Relaxed structures from a DFT study of the etch step *RuOCl2 + *Cl → RuOCl3(g) (the Ru is an adatom, and takes Cl from the terrace) on Ru(0001) with 6.0 Cl per nm² on its terrace

They can include metastable forms and reference structures, such as a clean host or a free molecule. Learned potentials proposed many of the starting structures, and made any amorphous part.

A slab (Cl8ORu65), relaxed in r2SCAN+rVV10 with the first 32 atoms held:
74
Lattice="10.788 0 0 -5.394 9.3427 0 0 0 22.5" pbc="T T F"
Ru 0 1.557 6
Ru 2.697 1.557 6
Ru 5.394 1.557 6
Ru 8.091 1.557 6
Ru -1.348 3.893 6
Ru 1.349 3.893 6
Ru 4.046 3.893 6
Ru 6.743 3.893 6
Ru -2.697 6.229 6
Ru 0 6.229 6
Ru 2.697 6.229 6
Ru 5.394 6.229 6
Ru -4.045 8.564 6
Ru -1.348 8.564 6
Ru 1.349 8.564 6
Ru 4.046 8.564 6
Ru 1.349 0.779 8.126
Ru 4.045 0.779 8.126
Ru 6.743 0.779 8.126
Ru 9.44 0.779 8.126
Ru 0 3.114 8.126
Ru 2.697 3.114 8.126
Ru 5.394 3.114 8.126
Ru 8.091 3.114 8.126
Ru -1.348 5.45 8.126
Ru 1.349 5.45 8.126
Ru 4.046 5.45 8.126
Ru 6.743 5.45 8.126
Ru -2.697 7.786 8.126
Ru 0 7.786 8.126
Ru 2.697 7.786 8.126
Ru 5.394 7.786 8.126
Ru 2.683 1.537 10.226
Ru 5.385 1.549 10.227
Ru 8.089 1.56 10.24
Ru 4.046 3.903 10.244
Ru 6.735 3.894 10.246
Ru -2.709 6.221 10.242
Ru -0.009 6.216 10.235
Ru -1.346 8.571 10.231
Ru 1.35 8.555 10.244
Ru 0.002 1.568 10.276
Ru -1.348 3.889 10.252
Ru 1.352 3.896 10.291
Ru 2.682 6.212 10.285
Ru 5.392 6.232 10.272
Ru -4.055 8.56 10.253
Ru 4.046 8.551 10.256
Ru 9.416 0.75 12.285
Ru 1.338 0.789 12.319
Ru 4.084 0.775 12.291
Ru 6.696 0.782 12.27
Ru 2.81 3.005 12.306
Ru 5.395 3.103 12.271
Ru 8.117 3.111 12.278
Ru 6.737 5.43 12.316
Ru -1.343 5.465 12.28
Ru -2.718 7.78 12.256
Ru -0.006 7.756 12.276
Ru 2.705 7.808 12.282
Ru -0.092 3.09 12.396
Ru 4.022 5.402 12.428
Ru 1.303 5.483 12.427
Ru 5.4 7.811 12.358
O 2.584 5.44 13.901
Ru 1.85 3.625 14.23
Cl 5.405 0.616 14.325
Cl 5.467 4.393 14.281
Cl -0.378 6.385 14.316
Cl -3.813 7.261 14.299
Cl 3.727 8.649 14.293
Cl -1.562 2.949 14.372
Cl 1.397 1.259 14.651
Cl 2.584 3.693 16.368

A slab (Cl8ORu65), relaxed in r2SCAN+rVV10 with the first 32 atoms held:
74
Lattice="10.788 0 0 -5.394 9.3427 0 0 0 22.5" pbc="T T F"
Ru 0 1.557 6
Ru 2.697 1.557 6
Ru 5.394 1.557 6
Ru 8.091 1.557 6
Ru -1.348 3.893 6
Ru 1.349 3.893 6
Ru 4.046 3.893 6
Ru 6.743 3.893 6
Ru -2.697 6.229 6
Ru 0 6.229 6
Ru 2.697 6.229 6
Ru 5.394 6.229 6
Ru -4.045 8.564 6
Ru -1.348 8.564 6
Ru 1.349 8.564 6
Ru 4.046 8.564 6
Ru 1.349 0.779 8.126
Ru 4.045 0.779 8.126
Ru 6.743 0.779 8.126
Ru 9.44 0.779 8.126
Ru 0 3.114 8.126
Ru 2.697 3.114 8.126
Ru 5.394 3.114 8.126
Ru 8.091 3.114 8.126
Ru -1.348 5.45 8.126
Ru 1.349 5.45 8.126
Ru 4.046 5.45 8.126
Ru 6.743 5.45 8.126
Ru -2.697 7.786 8.126
Ru 0 7.786 8.126
Ru 2.697 7.786 8.126
Ru 5.394 7.786 8.126
Ru 2.692 1.561 10.227
Ru -0.019 6.217 10.23
Ru 2.688 6.235 10.233
Ru -4.04 8.556 10.243
Ru -1.362 8.572 10.242
Ru 1.343 8.57 10.245
Ru 4.038 8.561 10.244
Ru -0.009 1.582 10.268
Ru 5.4 1.552 10.278
Ru 8.079 1.556 10.254
Ru -1.335 3.893 10.264
Ru 1.335 3.899 10.261
Ru 4.036 3.899 10.265
Ru 6.736 3.901 10.258
Ru -2.703 6.227 10.254
Ru 5.4 6.215 10.259
Ru 9.451 0.736 12.287
Ru 1.367 0.752 12.262
Ru 3.99 0.801 12.292
Ru 5.359 3.125 12.303
Ru 8.087 3.079 12.277
Ru 6.729 5.449 12.335
Ru -1.347 5.454 12.289
Ru 1.296 5.504 12.307
Ru -2.698 7.774 12.322
Ru 0.009 7.793 12.255
Ru 2.719 7.81 12.284
Ru 5.375 7.805 12.272
Ru 6.741 0.77 12.421
Ru -0.072 3.088 12.415
Ru 2.733 3.066 12.357
Ru 4.03 5.428 12.392
O 2.547 5.663 13.821
Ru 1.683 3.942 14.229
Cl 2.666 0.257 14.277
Cl 5.353 4.666 14.278
Cl -2.389 6.163 14.304
Cl 4.292 8.555 14.281
Cl 7.445 2.154 14.361
Cl 0.721 8.495 14.367
Cl -0.123 2.572 14.756
Cl 2.565 3.832 16.309

A slab (Cl8ORu65), relaxed in r2SCAN+rVV10 with the first 32 atoms held:
74
Lattice="10.788 0 0 -5.394 9.3427 0 0 0 22.5" pbc="T T F"
Ru 0 1.557 6
Ru 2.697 1.557 6
Ru 5.394 1.557 6
Ru 8.091 1.557 6
Ru -1.348 3.893 6
Ru 1.349 3.893 6
Ru 4.046 3.893 6
Ru 6.743 3.893 6
Ru -2.697 6.229 6
Ru 0 6.229 6
Ru 2.697 6.229 6
Ru 5.394 6.229 6
Ru -4.045 8.564 6
Ru -1.348 8.564 6
Ru 1.349 8.564 6
Ru 4.046 8.564 6
Ru 1.349 0.779 8.126
Ru 4.045 0.779 8.126
Ru 6.743 0.779 8.126
Ru 9.44 0.779 8.126
Ru 0 3.114 8.126
Ru 2.697 3.114 8.126
Ru 5.394 3.114 8.126
Ru 8.091 3.114 8.126
Ru -1.348 5.45 8.126
Ru 1.349 5.45 8.126
Ru 4.046 5.45 8.126
Ru 6.743 5.45 8.126
Ru -2.697 7.786 8.126
Ru 0 7.786 8.126
Ru 2.697 7.786 8.126
Ru 5.394 7.786 8.126
Ru 2.696 1.553 10.228
Ru 8.085 1.564 10.249
Ru 6.745 3.899 10.246
Ru -0.019 6.216 10.237
Ru 2.704 6.229 10.242
Ru 5.393 6.22 10.25
Ru -1.356 8.567 10.246
Ru 1.345 8.566 10.244
Ru 4.044 8.556 10.25
Ru -0.001 1.583 10.276
Ru 5.393 1.558 10.253
Ru -1.331 3.88 10.263
Ru 1.339 3.893 10.262
Ru 4.033 3.907 10.267
Ru -2.699 6.225 10.252
Ru -4.046 8.556 10.252
Ru 9.458 0.747 12.289
Ru 1.379 0.765 12.277
Ru 4.001 0.79 12.296
Ru 6.74 0.777 12.324
Ru 2.762 3.063 12.341
Ru 5.398 3.081 12.291
Ru 8.075 3.107 12.282
Ru -1.357 5.468 12.288
Ru 1.32 5.493 12.31
Ru 6.695 5.46 12.285
Ru -2.682 7.744 12.318
Ru 0.018 7.782 12.276
Ru 2.676 7.814 12.278
Ru 5.368 7.816 12.291
Ru -0.072 3.093 12.422
Ru 4.071 5.437 12.457
O 2.561 5.603 13.846
Cl 6.794 2.452 14.247
Ru 1.729 3.892 14.23
Cl 2.754 0.416 14.313
Cl 1.255 8.392 14.272
Cl 4.702 8.958 14.333
Cl 5.556 5.553 14.387
Cl -1.787 6.478 14.374
Cl -0.312 2.887 14.794
Cl 2.715 3.658 16.25

A slab (Cl8ORu65), relaxed in r2SCAN+rVV10 with the first 32 atoms held:
74
Lattice="10.788 0 0 -5.394 9.3427 0 0 0 22.5" pbc="T T F"
Ru 0 1.557 6
Ru 2.697 1.557 6
Ru 5.394 1.557 6
Ru 8.091 1.557 6
Ru -1.348 3.893 6
Ru 1.349 3.893 6
Ru 4.046 3.893 6
Ru 6.743 3.893 6
Ru -2.697 6.229 6
Ru 0 6.229 6
Ru 2.697 6.229 6
Ru 5.394 6.229 6
Ru -4.045 8.564 6
Ru -1.348 8.564 6
Ru 1.349 8.564 6
Ru 4.046 8.564 6
Ru 1.349 0.779 8.126
Ru 4.045 0.779 8.126
Ru 6.743 0.779 8.126
Ru 9.44 0.779 8.126
Ru 0 3.114 8.126
Ru 2.697 3.114 8.126
Ru 5.394 3.114 8.126
Ru 8.091 3.114 8.126
Ru -1.348 5.45 8.126
Ru 1.349 5.45 8.126
Ru 4.046 5.45 8.126
Ru 6.743 5.45 8.126
Ru -2.697 7.786 8.126
Ru 0 7.786 8.126
Ru 2.697 7.786 8.126
Ru 5.394 7.786 8.126
Ru 2.683 1.537 10.226
Ru 5.385 1.549 10.227
Ru 8.089 1.561 10.239
Ru 4.046 3.903 10.244
Ru 6.735 3.894 10.246
Ru -2.709 6.221 10.241
Ru -0.009 6.216 10.235
Ru -1.345 8.571 10.231
Ru 1.349 8.555 10.243
Ru 0.002 1.567 10.277
Ru -1.348 3.889 10.251
Ru 1.353 3.896 10.291
Ru 2.683 6.212 10.286
Ru 5.393 6.232 10.274
Ru -4.056 8.558 10.255
Ru 4.046 8.551 10.258
Ru 1.339 0.79 12.32
Ru 4.084 0.774 12.29
Ru 6.696 0.781 12.269
Ru 9.415 0.754 12.284
Ru 2.811 3.004 12.307
Ru 5.396 3.103 12.27
Ru 8.118 3.111 12.276
Ru 6.739 5.428 12.316
Ru -1.344 5.464 12.278
Ru -2.716 7.78 12.255
Ru -0.004 7.756 12.276
Ru 2.702 7.807 12.28
Ru -0.09 3.089 12.394
Ru 4.021 5.4 12.427
Ru 1.303 5.484 12.43
Ru 5.398 7.811 12.371
O 2.586 5.437 13.902
Ru 1.852 3.623 14.23
Cl 5.407 0.589 14.323
Cl 5.468 4.386 14.282
Cl -0.374 6.364 14.316
Cl -3.799 7.253 14.3
Cl 3.779 8.609 14.28
Cl -1.561 2.919 14.367
Cl 1.404 1.255 14.652
Cl 2.574 3.695 16.372

A slab (Cl5Ru64), relaxed in r2SCAN+rVV10 with the first 32 atoms held:
69
Lattice="10.788 0 0 -5.394 9.3427 0 0 0 22.5" pbc="T T F"
Ru 0 1.557 6
Ru 2.697 1.557 6
Ru 5.394 1.557 6
Ru 8.091 1.557 6
Ru -1.348 3.893 6
Ru 1.349 3.893 6
Ru 4.046 3.893 6
Ru 6.743 3.893 6
Ru -2.697 6.229 6
Ru 0 6.229 6
Ru 2.697 6.229 6
Ru 5.394 6.229 6
Ru -4.045 8.564 6
Ru -1.348 8.564 6
Ru 1.349 8.564 6
Ru 4.046 8.564 6
Ru 1.349 0.779 8.126
Ru 4.045 0.779 8.126
Ru 6.743 0.779 8.126
Ru 9.44 0.779 8.126
Ru 0 3.114 8.126
Ru 2.697 3.114 8.126
Ru 5.394 3.114 8.126
Ru 8.091 3.114 8.126
Ru -1.348 5.45 8.126
Ru 1.349 5.45 8.126
Ru 4.046 5.45 8.126
Ru 6.743 5.45 8.126
Ru -2.697 7.786 8.126
Ru 0 7.786 8.126
Ru 2.697 7.786 8.126
Ru 5.394 7.786 8.126
Ru 6.74 3.888 10.249
Ru -2.696 6.229 10.247
Ru -0.001 6.23 10.249
Ru 5.382 6.219 10.247
Ru -4.043 8.58 10.247
Ru -1.349 8.568 10.249
Ru 0.003 1.554 10.262
Ru 2.688 1.561 10.253
Ru 5.376 1.568 10.261
Ru 8.104 1.565 10.264
Ru -1.352 3.891 10.25
Ru 1.353 3.891 10.257
Ru 4.037 3.897 10.255
Ru 2.701 6.228 10.262
Ru 1.348 8.546 10.261
Ru 4.037 8.569 10.25
Ru 9.446 0.745 12.316
Ru 1.361 0.808 12.292
Ru 4.024 0.764 12.319
Ru 6.732 0.773 12.267
Ru 0.017 3.124 12.307
Ru 2.711 3.106 12.292
Ru 5.401 3.147 12.325
Ru 8.054 3.125 12.307
Ru -1.327 5.439 12.295
Ru 1.349 5.43 12.307
Ru 4.025 5.427 12.291
Ru 6.732 5.47 12.286
Ru -2.722 7.787 12.288
Ru -0.024 7.81 12.302
Ru 2.734 7.795 12.317
Ru 5.409 7.779 12.284
Cl -0.014 4.68 14.235
Cl -4.019 7.013 14.241
Cl 6.766 2.958 14.343
Cl 3.274 9.02 14.348
Cl -0.314 9.146 14.296

A slab (Cl8ORu65), relaxed in r2SCAN+rVV10 with the first 32 atoms held:
74
Lattice="10.788 0 0 -5.394 9.3427 0 0 0 22.5" pbc="T T F"
Ru 0 1.557 6
Ru 2.697 1.557 6
Ru 5.394 1.557 6
Ru 8.091 1.557 6
Ru -1.348 3.893 6
Ru 1.349 3.893 6
Ru 4.046 3.893 6
Ru 6.743 3.893 6
Ru -2.697 6.229 6
Ru 0 6.229 6
Ru 2.697 6.229 6
Ru 5.394 6.229 6
Ru -4.045 8.564 6
Ru -1.348 8.564 6
Ru 1.349 8.564 6
Ru 4.046 8.564 6
Ru 1.349 0.779 8.126
Ru 4.045 0.779 8.126
Ru 6.743 0.779 8.126
Ru 9.44 0.779 8.126
Ru 0 3.114 8.126
Ru 2.697 3.114 8.126
Ru 5.394 3.114 8.126
Ru 8.091 3.114 8.126
Ru -1.348 5.45 8.126
Ru 1.349 5.45 8.126
Ru 4.046 5.45 8.126
Ru 6.743 5.45 8.126
Ru -2.697 7.786 8.126
Ru 0 7.786 8.126
Ru 2.697 7.786 8.126
Ru 5.394 7.786 8.126
Ru 5.391 1.549 10.239
Ru 0.008 1.565 10.245
Ru -1.351 3.9 10.232
Ru 4.033 3.911 10.236
Ru 6.747 3.912 10.234
Ru 0.004 6.223 10.226
Ru -4.048 8.559 10.243
Ru 4.046 8.556 10.244
Ru 2.714 1.569 10.296
Ru 8.071 1.557 10.273
Ru 1.368 3.895 10.266
Ru -2.708 6.232 10.258
Ru 2.716 6.222 10.273
Ru 5.386 6.215 10.278
Ru -1.353 8.587 10.256
Ru 1.344 8.594 10.264
Ru 5.406 3.182 12.226
Ru 1.32 0.747 12.277
Ru 9.456 0.771 12.267
Ru -0.04 3.126 12.269
Ru 8.13 3.133 12.283
Ru 6.756 5.426 12.328
Ru -1.32 5.472 12.27
Ru 1.306 5.472 12.281
Ru -0.002 7.734 12.268
Ru -2.673 7.817 12.28
Ru 2.664 7.834 12.278
Ru 5.404 7.802 12.282
Ru 4.007 0.74 12.428
Ru 6.756 0.765 12.408
Ru 2.653 3.113 12.39
Ru 4.05 5.472 12.434
O 5.284 1.855 13.662
Cl -1.355 2.799 14.306
Cl 0.002 6.027 14.265
Cl -5.258 9.158 14.263
Ru 4.543 3.764 14.429
Cl -1.965 8.762 14.379
Cl 2.092 8.919 14.38
Cl 2.431 2.817 14.747
Cl 6.643 4.871 14.688
Cl 3.64 5.858 14.788

A slab (Cl8ORu65), relaxed in r2SCAN+rVV10 with the first 32 atoms held:
74
Lattice="10.788 0 0 -5.394 9.3427 0 0 0 22.5" pbc="T T F"
Ru 0 1.557 6
Ru 2.697 1.557 6
Ru 5.394 1.557 6
Ru 8.091 1.557 6
Ru -1.348 3.893 6
Ru 1.349 3.893 6
Ru 4.046 3.893 6
Ru 6.743 3.893 6
Ru -2.697 6.229 6
Ru 0 6.229 6
Ru 2.697 6.229 6
Ru 5.394 6.229 6
Ru -4.045 8.564 6
Ru -1.348 8.564 6
Ru 1.349 8.564 6
Ru 4.046 8.564 6
Ru 1.349 0.779 8.126
Ru 4.045 0.779 8.126
Ru 6.743 0.779 8.126
Ru 9.44 0.779 8.126
Ru 0 3.114 8.126
Ru 2.697 3.114 8.126
Ru 5.394 3.114 8.126
Ru 8.091 3.114 8.126
Ru -1.348 5.45 8.126
Ru 1.349 5.45 8.126
Ru 4.046 5.45 8.126
Ru 6.743 5.45 8.126
Ru -2.697 7.786 8.126
Ru 0 7.786 8.126
Ru 2.697 7.786 8.126
Ru 5.394 7.786 8.126
Ru 5.391 1.545 10.238
Ru 0.01 1.563 10.247
Ru -1.351 3.905 10.233
Ru 4.032 3.913 10.235
Ru 6.75 3.914 10.232
Ru 0.008 6.225 10.236
Ru -4.052 8.563 10.244
Ru -1.358 8.583 10.243
Ru 4.046 8.556 10.245
Ru 2.706 1.571 10.294
Ru 8.074 1.556 10.265
Ru 1.369 3.903 10.269
Ru -2.707 6.231 10.258
Ru 2.718 6.223 10.275
Ru 5.383 6.217 10.279
Ru 1.353 8.586 10.264
Ru 5.409 3.181 12.218
Ru 1.328 0.727 12.297
Ru 9.442 0.794 12.266
Ru -0.025 3.115 12.261
Ru 8.119 3.123 12.275
Ru 6.76 5.424 12.325
Ru -1.306 5.464 12.282
Ru 1.3 5.479 12.294
Ru -2.673 7.808 12.267
Ru -0.022 7.775 12.267
Ru 2.668 7.831 12.282
Ru 5.411 7.807 12.289
Ru 4.013 0.751 12.405
Ru 6.761 0.76 12.406
Ru 2.656 3.109 12.387
Ru 4.053 5.469 12.442
O 5.298 1.854 13.66
Cl -1.392 2.453 14.241
Cl 0.007 5.529 14.344
Cl -1.543 8.533 14.287
Cl -4.939 8.973 14.34
Ru 4.568 3.747 14.428
Cl 2.089 8.861 14.38
Cl 2.481 2.744 14.743
Cl 6.68 4.84 14.679
Cl 3.66 5.836 14.803

A slab (Cl8ORu65), relaxed in r2SCAN+rVV10 with the first 32 atoms held:
74
Lattice="10.788 0 0 -5.394 9.3427 0 0 0 22.5" pbc="T T F"
Ru 0 1.557 6
Ru 2.697 1.557 6
Ru 5.394 1.557 6
Ru 8.091 1.557 6
Ru -1.348 3.893 6
Ru 1.349 3.893 6
Ru 4.046 3.893 6
Ru 6.743 3.893 6
Ru -2.697 6.229 6
Ru 0 6.229 6
Ru 2.697 6.229 6
Ru 5.394 6.229 6
Ru -4.045 8.564 6
Ru -1.348 8.564 6
Ru 1.349 8.564 6
Ru 4.046 8.564 6
Ru 1.349 0.779 8.126
Ru 4.045 0.779 8.126
Ru 6.743 0.779 8.126
Ru 9.44 0.779 8.126
Ru 0 3.114 8.126
Ru 2.697 3.114 8.126
Ru 5.394 3.114 8.126
Ru 8.091 3.114 8.126
Ru -1.348 5.45 8.126
Ru 1.349 5.45 8.126
Ru 4.046 5.45 8.126
Ru 6.743 5.45 8.126
Ru -2.697 7.786 8.126
Ru 0 7.786 8.126
Ru 2.697 7.786 8.126
Ru 5.394 7.786 8.126
Ru 5.391 1.544 10.236
Ru -1.353 3.904 10.234
Ru 4.036 3.905 10.241
Ru 6.744 3.916 10.233
Ru -0.008 6.235 10.232
Ru -1.365 8.579 10.25
Ru 1.353 8.577 10.243
Ru -0.001 1.561 10.267
Ru 2.714 1.571 10.302
Ru 8.09 1.558 10.25
Ru 1.363 3.897 10.263
Ru -2.71 6.238 10.253
Ru 2.718 6.224 10.265
Ru 5.382 6.215 10.275
Ru -4.045 8.562 10.25
Ru 4.056 8.566 10.251
Ru 5.411 3.153 12.248
Ru 1.322 0.755 12.291
Ru 6.752 0.756 12.306
Ru 9.425 0.798 12.347
Ru 8.097 3.104 12.26
Ru -0.01 3.169 12.274
Ru 6.747 5.429 12.323
Ru -1.336 5.454 12.265
Ru 1.304 5.465 12.274
Ru -2.665 7.809 12.286
Ru 0.03 7.798 12.27
Ru 2.668 7.81 12.267
Ru 5.398 7.798 12.28
Ru 2.656 3.108 12.391
Ru 4.037 5.482 12.426
Ru 4.015 0.755 12.46
O 5.188 1.949 13.776
Cl -0.084 4.837 14.235
Cl 1.403 8.378 14.27
Cl 5.491 9.141 14.267
Cl 8.525 2.107 14.364
Ru 4.465 3.775 14.418
Cl -1.994 8.691 14.385
Cl 6.555 4.941 14.679
Cl 2.415 2.736 14.752
Cl 3.545 5.884 14.789
